Relaxed point defects in MgHg4Te5 (I-4m2)

Each is one defect in a periodic cell, named by the atoms that it adds and removes. Nearby atoms may have rearranged, and its site needn't be the most stable one. Unless it was free, the lattice is the bulk crystal's, which may come from another functional.

One interstitial Cu atom (CuHg32Mg8Te40), relaxed in r2SCAN with the lattice free:
81
Lattice="-9.2741 0 0 0 -9.2973 -0.0455 0.0001 0.1605 32.7405" pbc="T T T"
Te -9.113 -7.064 1.392
Te -4.794 -7.064 1.392
Te -4.457 -2.452 1.586
Te -0.176 -2.452 1.586
Hg -2.316 -7.273 2.582
Cu -2.316 -3.161 2.798
Hg -6.953 -2.638 2.872
Hg -6.953 -7.026 3.374
Te -2.316 -4.823 4.779
Te -6.953 -0.167 4.778
Te -6.953 -4.655 4.871
Hg -2.316 -1.817 5.028
Te -2.316 -8.308 5.187
Hg -4.592 -4.542 6.498
Hg -0.04 -4.542 6.498
Hg -9.029 -8.981 6.562
Hg -4.878 -8.981 6.562
Te -4.581 -2.157 8.08
Te -0.051 -2.157 8.08
Te -9.182 -6.765 8.28
Te -4.724 -6.765 8.28
Hg -6.953 -2.249 9.646
Hg -2.316 -6.922 9.761
Hg -2.316 -2.2 9.853
Hg -6.953 -6.775 10.098
Te -2.316 -4.555 11.424
Te -2.316 -9.194 11.453
Te -6.953 -4.39 11.537
Te -6.953 0.046 11.455
Hg -9.246 -9.177 13.087
Hg -4.66 -9.177 13.087
Hg -4.58 -4.486 13.134
Hg -0.053 -4.486 13.134
Te -9.269 -6.85 14.734
Te -4.638 -6.85 14.734
Te -4.623 -2.189 14.806
Te -0.009 -2.189 14.806
Mg -6.953 -6.856 16.316
Mg -2.316 -6.866 16.31
Mg -6.953 -2.217 16.36
Mg -2.316 -2.197 16.386
Te -6.953 -9.187 17.87
Te -2.316 -9.173 17.891
Te -2.316 -4.552 17.891
Te -6.953 -4.549 17.899
Hg -9.264 -9.192 19.548
Hg -4.643 -9.192 19.547
Hg -4.631 -4.549 19.563
Hg -0.001 -4.549 19.563
Te -9.263 -6.877 21.194
Te -4.643 -6.877 21.194
Te -4.628 -2.233 21.213
Te -0.004 -2.233 21.213
Hg -2.316 -6.889 22.821
Hg -6.953 -2.248 22.848
Hg -6.953 -6.881 22.859
Hg -2.316 -2.244 22.879
Te -6.953 -4.565 24.506
Te -2.316 -4.585 24.498
Te -6.953 0.07 24.51
Te -2.316 0.085 24.515
Hg -4.631 -4.586 26.149
Hg -0.001 -4.586 26.149
Hg -9.27 0.089 26.155
Hg -4.637 0.089 26.155
Te -9.243 -6.914 27.794
Te -4.663 -6.914 27.794
Te -4.609 -2.252 27.782
Te -0.023 -2.252 27.782
Hg -2.316 -6.931 29.371
Hg -6.953 -2.282 29.353
Hg -6.953 -6.945 29.505
Hg -2.316 -2.261 29.47
Te -6.953 -4.562 31.083
Te -2.316 -4.615 31.074
Te -6.953 -0.025 31.131
Te -2.316 0.065 31.131
Mg -4.629 -4.524 32.629
Mg -0.003 -4.524 32.629
Mg -9.272 0.002 32.688
Mg -4.635 0.002 32.688
